Relaxed structures from a DFT study of these cases:
- (1-ethyl-1,4-cyclohexadiene)(ethylbenzene)ruthenium adsorbed on β-Si3N4(0001) with 6.0 OH and 6.0 NH per nm²
- the reaction O-H* + Ru(PhEt)(Et-chd) → O-Ru(PhEt)(Et-chd·H)* (Ru(PhEt)(Et-chd) = (1-ethyl-1,4-cyclohexadiene)(ethylbenzene)ruthenium) on β-Si3N4(0001) with 6.0 OH and 6.0 NH per nm²
- the reaction O-H* + Ru(PhEt)(Et-chd) → O-Ru(Et-chd)(PhEt·H)* (Ru(PhEt)(Et-chd) = (1-ethyl-1,4-cyclohexadiene)(ethylbenzene)ruthenium) on β-Si3N4(0001) with 6.0 OH and 6.0 NH per nm²
- the reaction Ru(PhEt)(Et-chd) → RuC8H12(H)* + C8H10* (addition of the surface's N-H to its Et-chd ligand and its Ru, with what it took from the surface in brackets, in which further bonds part too; Ru(PhEt)(Et-chd) = (1-ethyl-1,4-cyclohexadiene)(ethylbenzene)ruthenium) on β-Si3N4(0001) with 6.0 OH and 6.0 NH per nm²
- the reaction Ru(PhEt)(Et-chd) → Ru(PhEt)* + Et-chd (Ru(PhEt)(Et-chd) = (1-ethyl-1,4-cyclohexadiene)(ethylbenzene)ruthenium) on β-Si3N4(0001) with 6.0 OH and 6.0 NH per nm²

They can include metastable forms and reference structures, such as a clean host or a free molecule. Learned potentials proposed many of the starting structures, and made any amorphous part.

A slab (C16H58N60O9RuSi45), relaxed in r2SCAN+rVV10 with the first 60 atoms held:
189
Lattice="13.1581 0 0 -6.5791 11.3953 0 0 0 30" pbc="T T F"
H 10.907 0.976 6
H 6.859 1.361 6
H 1.971 1.461 6
H 4.328 4.775 6
H 0.28 5.159 6
H 8.55 5.26 6
H -2.251 8.573 6
H 6.859 8.958 6
H 1.971 9.058 6
H 4.546 1.866 6.36
H -0.657 2.727 6.36
H 9.268 3.005 6.359
H -2.033 5.664 6.36
H 5.922 6.525 6.36
H 2.69 6.803 6.359
H 4.546 9.463 6.36
H -0.657 10.323 6.36
H -3.89 10.602 6.359
N 8.772 0 7.197
Si 10.487 0.212 7.197
Si 7.731 1.378 7.197
Si 1.52 2.207 7.197
N -0.203 2.392 7.197
N 4.609 2.426 7.197
N 8.752 2.779 7.197
N 2.193 3.798 7.197
Si 3.908 4.011 7.197
Si 1.152 5.177 7.197
Si 8.099 6.006 7.197
N -1.97 6.225 7.197
N 6.376 6.19 7.197
N 2.173 6.577 7.197
N -4.386 7.597 7.197
Si -2.672 7.809 7.197
Si 7.731 8.975 7.197
Si 1.52 9.804 7.197
N -0.203 9.989 7.197
N 4.609 10.023 7.197
N -4.406 10.375 7.197
N 4.386 0 8.649
N 10.985 1.02 8.649
N 1.97 1.372 8.649
N 6.782 1.406 8.649
Si 5.059 1.591 8.649
Si -1.152 2.42 8.649
Si 9.251 3.586 8.649
N -2.193 3.798 8.649
N 4.406 4.818 8.649
N 0.203 5.205 8.649
N 8.549 5.171 8.649
Si -1.52 5.39 8.649
Si 5.427 6.218 8.649
Si 2.672 7.384 8.649
N 4.386 7.597 8.649
N -2.173 8.617 8.649
N 1.97 8.969 8.649
N 6.782 9.003 8.649
Si 5.059 9.188 8.649
Si -1.152 10.017 8.649
Si -3.908 11.183 8.649
N 8.771 -0.001 10.12
Si 10.492 0.199 10.098
Si 7.74 1.39 10.097
Si 1.51 2.212 10.1
N -0.218 2.394 10.104
N 4.612 2.413 10.096
N 8.769 2.787 10.098
N 2.192 3.804 10.12
Si 3.912 3.999 10.093
Si 1.159 5.192 10.098
Si 8.086 6.006 10.098
N -1.966 6.205 10.1
N 6.36 6.194 10.098
N 2.185 6.592 10.101
N -4.383 7.594 10.117
Si -2.664 7.796 10.102
Si 7.738 8.981 10.097
Si 1.5 9.807 10.099
N -0.225 9.996 10.103
N 4.614 10.006 10.101
N -4.401 10.389 10.101
N 10.993 0.996 11.549
N 6.794 1.429 11.545
N 4.414 4.805 11.538
N 0.218 5.23 11.549
N 8.524 5.165 11.546
N 6.791 8.979 11.538
N 1.968 1.394 11.552
Si 5.073 1.587 11.556
Si -1.154 2.397 11.573
Si 9.249 3.598 11.563
Si -1.505 5.386 11.566
Si 5.416 6.214 11.558
Si 2.662 7.409 11.564
N -2.164 8.59 11.554
N 1.936 8.975 11.551
Si 5.081 9.187 11.566
Si -1.176 10.005 11.567
Si -3.927 11.197 11.57
N 4.378 0.005 11.661
N -2.186 3.792 11.673
N 4.381 7.601 11.669
N -4.457 10.317 12.926
Si 10.458 0.226 13.011
Si 7.723 1.359 13.012
Si 1.558 2.217 13.018
N -0.149 2.404 12.985
N 4.574 2.458 12.963
N 8.754 2.73 12.967
Si 3.892 4.034 12.996
Si 1.148 5.168 13.012
Si 8.116 6.002 13.015
N -2.015 6.243 12.97
N 6.409 6.206 12.971
N 2.173 6.544 12.975
Si -2.696 7.829 13.028
Si 7.726 8.937 13.007
Si 1.526 9.815 13.018
N -0.176 10.017 12.972
N 4.574 10.055 12.97
N 8.76 0 13.141
N 2.194 3.816 13.149
N 8.769 7.579 13.14
H 4.078 1.833 13.6
H 9.526 2.627 13.627
H -0.467 3.119 13.64
H -2.49 5.623 13.625
H 2.95 6.445 13.628
H 6.122 6.94 13.62
H 4.139 9.432 13.649
H -0.489 10.724 13.637
H -4.037 10.63 13.793
O 2.193 1.336 14.236
H 6.002 1.976 14.191
H 8.45 4.216 14.232
H 5.276 5.231 14.188
H -0.579 5.751 14.218
H 1.869 8.033 14.234
O 10.863 1.125 14.313
O 6.73 1.34 14.311
H 11.797 1.378 14.324
O 4.362 4.908 14.297
O 0.164 5.129 14.319
O 8.632 5.167 14.319
O -2.216 8.65 14.35
O 6.755 8.857 14.321
H -1.308 8.978 14.257
O 2.047 8.984 14.325
H 6.08 9.55 14.332
H 0.307 0.105 15.056
H 2.021 1.534 15.186
H 3.399 3.314 15.776
H -0.2 2.386 16.031
C 0.003 0.113 16.103
H 4.575 1.133 16.198
H 5.612 10.989 16.179
H 1.399 4.68 16.532
H -4.791 10.196 16.564
C -0.009 1.522 16.665
H 3.609 5.852 16.69
C 3.38 2.854 16.756
C 4.05 1.644 16.997
C -5.486 10.924 16.974
H 2.289 6.899 17.229
C 1.908 4.776 17.496
C 2.844 5.986 17.457
Ru 1.894 1.418 17.698
C 2.645 3.501 17.792
C -0.209 1.62 18.064
H 1.13 4.927 18.25
C 3.994 1.06 18.288
H 3.348 6.126 18.415
C -5.681 11.011 18.374
H 4.461 0.101 18.466
H -0.532 2.555 18.51
H 7.154 8.282 18.603
H 5.272 11.168 18.6
C 12.784 0.32 18.82
H -4.019 9.785 18.913
C 2.717 2.973 19.113
C -4.996 10.066 19.319
C 3.381 1.762 19.363
C 7.32 8.808 19.546
H 12.816 0.497 19.898
H 2.196 3.483 19.915
H 6.343 9.062 19.963
H 7.811 8.121 20.238
H -4.815 10.561 20.279
H 3.382 1.335 20.358

A slab (C16H58N60O9RuSi45), relaxed in r2SCAN+rVV10 with the first 60 atoms held:
189
Lattice="13.1581 0 0 -6.5791 11.3953 0 0 0 30" pbc="T T F"
H 10.907 0.976 6
H 6.859 1.361 6
H 1.971 1.461 6
H 4.328 4.775 6
H 0.28 5.159 6
H 8.55 5.26 6
H -2.251 8.573 6
H 6.859 8.958 6
H 1.971 9.058 6
H 4.546 1.866 6.36
H -0.657 2.727 6.36
H 9.268 3.005 6.359
H -2.033 5.664 6.36
H 5.922 6.525 6.36
H 2.69 6.803 6.359
H 4.546 9.463 6.36
H -0.657 10.323 6.36
H -3.89 10.602 6.359
N 8.772 0 7.197
Si 10.487 0.212 7.197
Si 7.731 1.378 7.197
Si 1.52 2.207 7.197
N -0.203 2.392 7.197
N 4.609 2.426 7.197
N 8.752 2.779 7.197
N 2.193 3.798 7.197
Si 3.908 4.011 7.197
Si 1.152 5.177 7.197
Si 8.099 6.006 7.197
N -1.97 6.225 7.197
N 6.376 6.19 7.197
N 2.173 6.577 7.197
N -4.386 7.597 7.197
Si -2.672 7.809 7.197
Si 7.731 8.975 7.197
Si 1.52 9.804 7.197
N -0.203 9.989 7.197
N 4.609 10.023 7.197
N -4.406 10.375 7.197
N 4.386 0 8.649
N 10.985 1.02 8.649
N 1.97 1.372 8.649
N 6.782 1.406 8.649
Si 5.059 1.591 8.649
Si -1.152 2.42 8.649
Si 9.251 3.586 8.649
N -2.193 3.798 8.649
N 4.406 4.818 8.649
N 0.203 5.205 8.649
N 8.549 5.171 8.649
Si -1.52 5.39 8.649
Si 5.427 6.218 8.649
Si 2.672 7.384 8.649
N 4.386 7.597 8.649
N -2.173 8.617 8.649
N 1.97 8.969 8.649
N 6.782 9.003 8.649
Si 5.059 9.188 8.649
Si -1.152 10.017 8.649
Si -3.908 11.183 8.649
N 8.772 0 10.12
Si 10.493 0.198 10.099
Si 7.741 1.391 10.098
Si 1.503 2.21 10.097
N -0.222 2.398 10.101
N 4.614 2.409 10.099
N 8.765 2.793 10.101
N 2.192 3.798 10.117
Si 3.912 3.997 10.099
Si 1.16 5.189 10.098
Si 8.083 6.008 10.1
N -1.966 6.207 10.1
N 6.357 6.193 10.102
N 2.188 6.589 10.1
N -4.387 7.597 10.12
Si -2.666 7.795 10.098
Si 7.74 8.988 10.098
Si 1.505 9.806 10.097
N -0.22 9.993 10.099
N 4.613 10.005 10.1
N -4.392 10.387 10.097
N 1.941 1.374 11.547
N 6.802 1.428 11.55
N 1.942 8.971 11.548
N 6.801 9.03 11.55
N 10.993 0.995 11.55
Si 5.081 1.585 11.559
Si -1.167 2.405 11.565
Si 9.242 3.608 11.566
N 4.412 4.791 11.553
N 0.22 5.23 11.55
N 8.524 5.179 11.553
Si -1.501 5.387 11.565
Si 5.414 6.199 11.569
Si 2.668 7.402 11.564
N -2.162 8.59 11.55
Si 5.08 9.183 11.564
Si -1.165 10.001 11.561
Si -3.91 11.203 11.558
N 4.388 -0.001 11.653
N -2.194 3.8 11.665
N 4.388 7.596 11.663
Si 10.468 0.224 13.018
Si 7.731 1.361 13.018
Si 1.534 2.213 13.014
N -0.17 2.415 12.971
N 4.569 2.434 12.966
N 8.755 2.736 12.972
Si 3.892 4.008 13.015
Si 1.155 5.156 13.015
Si 8.11 6.02 13.021
N -2.012 6.243 12.972
N 6.412 6.21 12.967
N 2.186 6.53 12.973
Si -2.689 7.82 13.019
Si 7.736 8.964 13.014
Si 1.533 9.816 13.012
N -0.169 10.021 12.966
N 4.566 10.042 12.969
N -4.387 10.331 12.961
N 8.771 0 13.148
N 2.19 3.793 13.131
N -4.387 7.601 13.151
H 4.107 1.814 13.631
H 9.521 2.651 13.64
H -0.474 3.126 13.636
H -2.478 5.623 13.634
H 2.952 6.437 13.642
H 4.093 9.42 13.624
H -3.621 10.244 13.628
H -0.476 10.732 13.63
H 6.06 6.845 13.682
H -0.554 5.76 14.243
H 1.884 8.013 14.181
H 6.032 9.609 14.223
H 1.867 0.44 14.259
O 10.924 1.091 14.323
O 6.752 1.319 14.324
O 2.059 1.389 14.321
H 11.843 1.396 14.259
H 6.025 1.959 14.258
H 8.436 4.251 14.276
O 0.175 5.123 14.321
O 8.641 5.198 14.329
O -2.229 8.688 14.323
H -1.311 8.995 14.253
O 2.046 8.966 14.304
O 6.765 8.979 14.322
O 4.293 4.835 14.352
H 5.207 5.119 14.461
H 4.448 8.187 15.332
C 4.5 7.375 16.047
H 6.675 7.323 16.071
H 1.782 3.955 16.22
H 2.329 7.153 16.187
H 3.838 10.321 16.376
C 3.291 6.802 16.543
C 5.769 6.885 16.468
H 8.945 0.914 16.714
H 2.266 9.849 16.995
C 1.872 3.797 17.296
C 3.19 10.374 17.258
H 2.71 3.118 17.464
C 3.34 5.8 17.529
C 5.824 5.923 17.489
C 9.451 0.445 17.56
H 0.962 3.307 17.648
H 10.365 1.005 17.766
H 5.894 10.051 17.755
H 6.779 5.582 17.869
H 1.237 5.788 17.864
C 2.094 5.127 18.022
C 4.61 5.429 18.049
Ru 4.529 7.638 18.208
H 8.8 0.533 18.434
C 3.857 9.686 18.416
C 5.269 9.633 18.541
H 4.651 4.718 18.867
H 2.175 4.955 19.099
H 2.014 9.325 19.465
C 3.075 9.451 19.697
H 6.921 9.167 19.842
C 5.85 9.362 19.913
C 3.687 8.133 20.12
C 5.099 8.087 20.236
H 3.157 10.261 20.443
H 3.071 7.376 20.595
H 5.707 10.178 20.642
H 5.581 7.296 20.799

A slab (C16H58N60O9RuSi45), relaxed in r2SCAN+rVV10 with the first 60 atoms held:
189
Lattice="13.1581 0 0 -6.5791 11.3953 0 0 0 30" pbc="T T F"
H 10.907 0.976 6
H 6.859 1.361 6
H 1.971 1.461 6
H 4.328 4.775 6
H 0.28 5.159 6
H 8.55 5.26 6
H -2.251 8.573 6
H 6.859 8.958 6
H 1.971 9.058 6
H 4.546 1.866 6.36
H -0.657 2.727 6.36
H 9.268 3.005 6.359
H -2.033 5.664 6.36
H 5.922 6.525 6.36
H 2.69 6.803 6.359
H 4.546 9.463 6.36
H -0.657 10.323 6.36
H -3.89 10.602 6.359
N 8.772 0 7.197
Si 10.487 0.212 7.197
Si 7.731 1.378 7.197
Si 1.52 2.207 7.197
N -0.203 2.392 7.197
N 4.609 2.426 7.197
N 8.752 2.779 7.197
N 2.193 3.798 7.197
Si 3.908 4.011 7.197
Si 1.152 5.177 7.197
Si 8.099 6.006 7.197
N -1.97 6.225 7.197
N 6.376 6.19 7.197
N 2.173 6.577 7.197
N -4.386 7.597 7.197
Si -2.672 7.809 7.197
Si 7.731 8.975 7.197
Si 1.52 9.804 7.197
N -0.203 9.989 7.197
N 4.609 10.023 7.197
N -4.406 10.375 7.197
N 4.386 0 8.649
N 10.985 1.02 8.649
N 1.97 1.372 8.649
N 6.782 1.406 8.649
Si 5.059 1.591 8.649
Si -1.152 2.42 8.649
Si 9.251 3.586 8.649
N -2.193 3.798 8.649
N 4.406 4.818 8.649
N 0.203 5.205 8.649
N 8.549 5.171 8.649
Si -1.52 5.39 8.649
Si 5.427 6.218 8.649
Si 2.672 7.384 8.649
N 4.386 7.597 8.649
N -2.173 8.617 8.649
N 1.97 8.969 8.649
N 6.782 9.003 8.649
Si 5.059 9.188 8.649
Si -1.152 10.017 8.649
Si -3.908 11.183 8.649
N 8.772 0 10.121
Si 10.492 0.199 10.099
Si 7.74 1.391 10.097
Si 1.51 2.214 10.097
N -0.218 2.393 10.102
N 4.615 2.414 10.096
N 8.771 2.788 10.099
N 2.193 3.805 10.116
Si 3.913 4 10.097
Si 1.159 5.193 10.098
Si 8.085 6.005 10.099
N -1.967 6.205 10.1
N 6.359 6.192 10.099
N 2.184 6.593 10.101
N -4.383 7.593 10.118
Si -2.664 7.796 10.101
Si 7.738 8.98 10.095
Si 1.5 9.807 10.099
N -0.225 9.995 10.103
N 4.613 10.006 10.1
N -4.4 10.387 10.099
N 1.971 1.397 11.546
N 6.798 1.43 11.547
N 4.413 4.801 11.546
N 0.218 5.231 11.549
N 8.523 5.166 11.549
N 6.788 8.975 11.534
N 10.996 0.993 11.553
Si 5.076 1.59 11.558
Si -1.153 2.396 11.572
Si 9.252 3.599 11.564
Si -1.504 5.387 11.566
Si 5.415 6.209 11.561
Si 2.661 7.407 11.564
N -2.167 8.593 11.554
N 1.938 8.976 11.552
Si 5.078 9.18 11.56
Si -1.175 10.007 11.568
Si -3.924 11.2 11.565
N 4.381 0.007 11.66
N -2.184 3.792 11.672
N 4.38 7.597 11.666
N -4.46 10.318 12.915
Si 10.465 0.22 13.016
Si 7.728 1.359 13.014
Si 1.56 2.221 13.009
N -0.148 2.399 12.982
N 4.579 2.457 12.966
N 8.761 2.729 12.97
Si 3.893 4.031 13.011
Si 1.148 5.17 13.013
Si 8.114 6.004 13.017
N -2.02 6.246 12.966
N 6.408 6.207 12.972
N 2.172 6.545 12.975
Si -2.699 7.831 13.027
Si 7.723 8.941 13.001
Si 1.528 9.815 13.018
N -0.175 10.017 12.974
N 4.572 10.042 12.97
N 8.767 -0.001 13.144
N 2.192 3.817 13.139
N 8.765 7.583 13.148
H 4.081 1.834 13.603
H 9.534 2.629 13.628
H -0.467 3.113 13.637
H -2.485 5.625 13.628
H 2.947 6.446 13.631
H 6.113 6.932 13.627
H 4.111 9.419 13.634
H -0.485 10.723 13.641
H -4.119 10.691 13.792
O 2.222 1.337 14.207
H 5.996 1.964 14.178
H 8.452 4.217 14.229
H 5.268 5.21 14.228
H -0.572 5.757 14.231
H 1.869 8.037 14.243
H 6.03 9.549 14.249
O 10.891 1.094 14.328
O 6.734 1.341 14.311
H 11.821 1.365 14.321
O 4.354 4.89 14.323
O 0.166 5.129 14.318
O 8.629 5.168 14.322
O 6.749 8.899 14.314
H -1.306 8.967 14.27
O 2.054 8.988 14.325
O -2.218 8.647 14.353
H 2.023 1.396 15.165
H -2.585 11.262 15.342
H 0.245 0.225 15.466
H 0.363 2.766 15.653
H 4.528 10.124 16.251
C 0.237 0.731 16.43
C -2.726 11.354 16.412
H 4.605 1.99 16.529
C -0.002 2.227 16.529
H -3.619 9.394 16.598
H -1.058 2.515 16.67
H 6.909 9.435 16.728
C 4.194 1.149 17.074
H 4.607 8.561 17.082
C -3.312 10.285 17.131
C 4.812 9.629 17.184
C 6.288 9.885 17.506
Ru 2.038 0.685 17.639
C 6.577 11.356 17.6
C 0.899 2.523 17.709
H 1.452 3.455 17.75
H 4.158 10.024 17.965
C 3.992 1.238 18.479
H 6.547 9.396 18.451
C -3.419 10.349 18.548
H 11.684 1.175 18.734
C 12.696 0.745 18.816
C 0.657 1.761 18.877
H 4.219 2.164 18.995
H -3.819 9.504 19.097
C 3.542 0.119 19.239
H 12.712 0.102 19.699
H 1.046 2.088 19.837
C 3.464 0.199 20.734
H 5.601 0.429 21.049
H 3.211 1.222 21.028
H -1.536 10.155 21.121
H -3.924 10.951 21.089
C -1.793 11.182 21.385
H -1.856 11.25 22.472

A slab (C16H58N60O9RuSi45), relaxed in r2SCAN+rVV10 with the first 60 atoms held:
189
Lattice="13.1581 0 0 -6.5791 11.3953 0 0 0 30" pbc="T T F"
H 10.907 0.976 6
H 6.859 1.361 6
H 1.971 1.461 6
H 4.328 4.775 6
H 0.28 5.159 6
H 8.55 5.26 6
H -2.251 8.573 6
H 6.859 8.958 6
H 1.971 9.058 6
H 4.546 1.866 6.36
H -0.657 2.727 6.36
H 9.268 3.005 6.359
H -2.033 5.664 6.36
H 5.922 6.525 6.36
H 2.69 6.803 6.359
H 4.546 9.463 6.36
H -0.657 10.323 6.36
H -3.89 10.602 6.359
N 8.772 0 7.197
Si 10.487 0.212 7.197
Si 7.731 1.378 7.197
Si 1.52 2.207 7.197
N -0.203 2.392 7.197
N 4.609 2.426 7.197
N 8.752 2.779 7.197
N 2.193 3.798 7.197
Si 3.908 4.011 7.197
Si 1.152 5.177 7.197
Si 8.099 6.006 7.197
N -1.97 6.225 7.197
N 6.376 6.19 7.197
N 2.173 6.577 7.197
N -4.386 7.597 7.197
Si -2.672 7.809 7.197
Si 7.731 8.975 7.197
Si 1.52 9.804 7.197
N -0.203 9.989 7.197
N 4.609 10.023 7.197
N -4.406 10.375 7.197
N 4.386 0 8.649
N 10.985 1.02 8.649
N 1.97 1.372 8.649
N 6.782 1.406 8.649
Si 5.059 1.591 8.649
Si -1.152 2.42 8.649
Si 9.251 3.586 8.649
N -2.193 3.798 8.649
N 4.406 4.818 8.649
N 0.203 5.205 8.649
N 8.549 5.171 8.649
Si -1.52 5.39 8.649
Si 5.427 6.218 8.649
Si 2.672 7.384 8.649
N 4.386 7.597 8.649
N -2.173 8.617 8.649
N 1.97 8.969 8.649
N 6.782 9.003 8.649
Si 5.059 9.188 8.649
Si -1.152 10.017 8.649
Si -3.908 11.183 8.649
N 8.772 0 10.119
Si 10.493 0.198 10.098
Si 7.741 1.392 10.098
Si 1.504 2.21 10.097
N -0.222 2.398 10.101
N 4.614 2.41 10.099
N 8.766 2.793 10.101
N 2.192 3.798 10.117
Si 3.912 3.997 10.099
Si 1.16 5.189 10.099
Si 8.083 6.008 10.1
N -1.966 6.207 10.101
N 6.357 6.194 10.102
N 2.187 6.589 10.101
N -4.387 7.597 10.121
Si -2.666 7.795 10.098
Si 7.74 8.988 10.098
Si 1.505 9.806 10.097
N -0.22 9.993 10.099
N 4.614 10.005 10.101
N -4.392 10.387 10.097
N 10.994 0.995 11.55
N 1.941 1.374 11.546
N 6.801 1.429 11.549
N 1.942 8.972 11.547
Si 5.081 1.585 11.559
Si -1.166 2.405 11.564
Si 9.243 3.608 11.566
N 4.412 4.791 11.552
N 0.221 5.23 11.551
N 8.524 5.179 11.553
Si -1.5 5.387 11.565
Si 5.414 6.199 11.569
Si 2.668 7.402 11.564
N -2.162 8.589 11.55
N 6.801 9.029 11.551
Si 5.08 9.183 11.564
Si -1.166 10.001 11.56
Si -3.911 11.202 11.558
N 4.388 0 11.653
N -2.193 3.8 11.665
N 4.387 7.596 11.663
Si 10.468 0.224 13.018
Si 7.731 1.363 13.018
Si 1.534 2.214 13.013
N -0.17 2.415 12.971
N 4.569 2.435 12.966
N 8.756 2.737 12.972
Si 3.891 4.009 13.015
Si 1.156 5.156 13.017
Si 8.111 6.019 13.021
N -2.01 6.243 12.973
N 6.413 6.21 12.966
N 2.184 6.531 12.974
Si -2.687 7.82 13.02
Si 7.737 8.963 13.015
Si 1.532 9.819 13.009
N -0.17 10.023 12.965
N 4.566 10.042 12.969
N -4.388 10.331 12.962
N 8.771 0.002 13.146
N 2.19 3.793 13.129
N -4.386 7.6 13.151
H 4.107 1.815 13.631
H 9.523 2.651 13.638
H -0.474 3.127 13.635
H -2.477 5.622 13.635
H 2.95 6.439 13.645
H 4.093 9.42 13.624
H -3.621 10.244 13.628
H -0.476 10.734 13.629
H 6.06 6.843 13.683
H -0.552 5.754 14.249
H 1.89 8.017 14.173
H 6.038 9.606 14.228
H 1.868 0.439 14.255
O 10.923 1.091 14.323
O 6.753 1.322 14.324
O 2.059 1.388 14.32
H 11.842 1.397 14.258
H 6.025 1.96 14.256
H 8.437 4.249 14.271
O 0.178 5.119 14.325
O 8.639 5.196 14.329
O -2.227 8.687 14.323
H -1.309 8.995 14.253
O 2.046 8.97 14.302
O 6.768 8.973 14.325
O 4.289 4.837 14.352
H 5.204 5.117 14.467
H 4.512 8.268 15.376
C 4.497 7.418 16.045
H 6.665 7.232 16.116
H 2.324 7.356 16.138
C 5.723 6.832 16.469
C 3.241 6.902 16.485
H 3.972 10.364 16.482
H 9.181 1.016 16.872
H 0.429 6.486 16.863
H 2.362 9.947 17.044
H 1.676 4.39 17.296
C 5.688 5.817 17.438
C 3.197 5.855 17.423
C 3.305 10.412 17.351
C 9.632 0.482 17.711
H 6.609 5.396 17.823
C 1.9 5.271 17.911
C 4.432 5.377 17.946
C 0.712 6.224 17.884
H 5.977 9.931 17.897
H 10.567 0.983 17.972
Ru 4.481 7.575 18.212
H -0.157 5.762 18.353
H 0.946 7.145 18.422
C 3.908 9.643 18.493
H 8.958 0.565 18.567
C 5.312 9.515 18.649
H 4.409 4.628 18.73
H 2.056 4.9 18.928
H 2.024 9.339 19.487
C 3.084 9.397 19.746
H 6.905 8.908 19.964
C 5.844 9.154 20.02
C 3.617 8.032 20.123
C 5.022 7.907 20.269
H 3.192 10.17 20.527
H 2.951 7.289 20.554
H 5.448 7.07 20.812
H 5.724 9.944 20.782

A slab (C16H58N60O9RuSi45), relaxed in r2SCAN+rVV10 with the first 60 atoms held:
189
Lattice="13.1581 0 0 -6.5791 11.3953 0 0 0 30" pbc="T T F"
H 10.907 0.976 6
H 6.859 1.361 6
H 1.971 1.461 6
H 4.328 4.775 6
H 0.28 5.159 6
H 8.55 5.26 6
H -2.251 8.573 6
H 6.859 8.958 6
H 1.971 9.058 6
H 4.546 1.866 6.36
H -0.657 2.727 6.36
H 9.268 3.005 6.359
H -2.033 5.664 6.36
H 5.922 6.525 6.36
H 2.69 6.803 6.359
H 4.546 9.463 6.36
H -0.657 10.323 6.36
H -3.89 10.602 6.359
N 8.772 0 7.197
Si 10.487 0.212 7.197
Si 7.731 1.378 7.197
Si 1.52 2.207 7.197
N -0.203 2.392 7.197
N 4.609 2.426 7.197
N 8.752 2.779 7.197
N 2.193 3.798 7.197
Si 3.908 4.011 7.197
Si 1.152 5.177 7.197
Si 8.099 6.006 7.197
N -1.97 6.225 7.197
N 6.376 6.19 7.197
N 2.173 6.577 7.197
N -4.386 7.597 7.197
Si -2.672 7.809 7.197
Si 7.731 8.975 7.197
Si 1.52 9.804 7.197
N -0.203 9.989 7.197
N 4.609 10.023 7.197
N -4.406 10.375 7.197
N 4.386 0 8.649
N 10.985 1.02 8.649
N 1.97 1.372 8.649
N 6.782 1.406 8.649
Si 5.059 1.591 8.649
Si -1.152 2.42 8.649
Si 9.251 3.586 8.649
N -2.193 3.798 8.649
N 4.406 4.818 8.649
N 0.203 5.205 8.649
N 8.549 5.171 8.649
Si -1.52 5.39 8.649
Si 5.427 6.218 8.649
Si 2.672 7.384 8.649
N 4.386 7.597 8.649
N -2.173 8.617 8.649
N 1.97 8.969 8.649
N 6.782 9.003 8.649
Si 5.059 9.188 8.649
Si -1.152 10.017 8.649
Si -3.908 11.183 8.649
N 8.772 0.003 10.117
Si 10.492 0.2 10.097
Si 7.738 1.391 10.1
Si 1.51 2.212 10.1
N -0.218 2.397 10.103
N 4.613 2.411 10.097
N 8.769 2.789 10.098
N 2.193 3.803 10.121
Si 3.913 3.996 10.093
Si 1.16 5.193 10.098
Si 8.084 6.004 10.098
N -1.965 6.209 10.101
N 6.359 6.191 10.098
N 2.184 6.593 10.101
N 8.771 7.592 10.116
Si -2.669 7.798 10.101
Si 7.735 8.979 10.094
Si 1.506 9.809 10.098
N -0.222 9.991 10.104
N 4.616 10.009 10.099
N -4.404 10.386 10.099
N 10.997 0.997 11.548
N 6.795 1.426 11.549
N 4.413 4.801 11.539
N 8.523 5.165 11.547
N 1.973 8.99 11.542
N 6.785 8.97 11.533
N 1.966 1.393 11.554
Si 5.076 1.581 11.559
Si -1.156 2.402 11.571
Si 9.247 3.594 11.565
N 0.217 5.229 11.55
Si -1.505 5.39 11.566
Si 5.414 6.21 11.558
Si 2.663 7.413 11.561
N -2.19 8.603 11.555
Si 5.074 9.184 11.562
Si -1.169 10.003 11.571
Si -3.923 11.196 11.564
N 4.377 0.002 11.651
N -2.187 3.797 11.676
N 4.382 7.597 11.668
N -0.155 9.967 12.935
N -4.468 10.324 12.923
Si 10.461 0.226 13.011
Si 7.715 1.346 13.025
Si 1.555 2.22 13.015
N -0.152 2.411 12.985
N 4.571 2.455 12.961
N 8.753 2.723 12.965
Si 3.891 4.03 12.996
Si 1.15 5.172 13.012
Si 8.11 5.999 13.012
N 6.404 6.202 12.974
N -2.014 6.257 12.97
N 2.171 6.546 12.969
Si -2.703 7.836 13.015
Si 7.716 8.944 12.999
Si 1.528 9.812 13.015
N 4.581 10.053 12.973
N 8.758 7.582 13.146
N 2.189 11.392 13.142
N 2.192 3.816 13.155
H 4.1 1.824 13.609
H 9.525 2.62 13.624
H -0.463 3.138 13.629
H -2.488 5.633 13.623
H 2.941 6.463 13.632
H 6.116 6.938 13.62
H 4.118 9.431 13.636
H -0.637 10.159 13.805
H -4.192 10.763 13.794
O 2.171 1.33 14.242
H 6.026 2.004 14.22
H 8.463 4.215 14.225
H 5.277 5.226 14.182
H -0.564 5.773 14.224
O 10.883 1.124 14.309
O 6.752 1.37 14.34
H 11.811 1.403 14.278
O 4.364 4.902 14.299
O 0.166 5.136 14.32
O 8.633 5.168 14.319
H 1.836 8.05 14.265
O -2.2 8.673 14.34
O 6.759 8.885 14.325
O 2.057 8.993 14.329
H 6.051 9.548 14.29
H 0.293 0.105 15.14
H -2.845 8.663 15.051
H 2.02 1.556 15.187
H 3.529 3.239 15.75
H -0.094 2.447 16.005
C -0.011 0.173 16.184
H 4.603 1.009 16.184
H 5.571 11.106 16.274
H 1.657 4.731 16.482
C 0.052 1.606 16.68
C 3.5 2.793 16.736
H -4.891 10.175 16.717
H 3.898 5.822 16.752
C 4.108 1.551 16.982
C -5.536 10.968 17.087
H 2.597 6.905 17.265
C 2.13 4.793 17.466
C 3.109 5.968 17.492
Ru 1.952 1.441 17.722
C 2.808 3.487 17.768
C -0.139 1.783 18.073
H 1.327 4.957 18.191
C 4.042 0.991 18.285
H 4.468 0.015 18.474
H -0.405 2.756 18.472
H 3.579 6.067 18.473
C -5.724 11.134 18.482
H 11.82 0.029 18.694
H 6.959 8.437 18.844
C 12.782 0.532 18.89
C 2.872 2.976 19.098
H -4.133 9.845 19.091
C 3.485 1.742 19.357
C -5.096 10.197 19.475
C 7.152 9 19.759
H 2.392 3.525 19.9
H -0.333 0.759 19.959
H 6.189 9.328 20.157
H 3.483 1.33 20.358
H -4.892 10.728 20.411
H 7.603 8.324 20.488
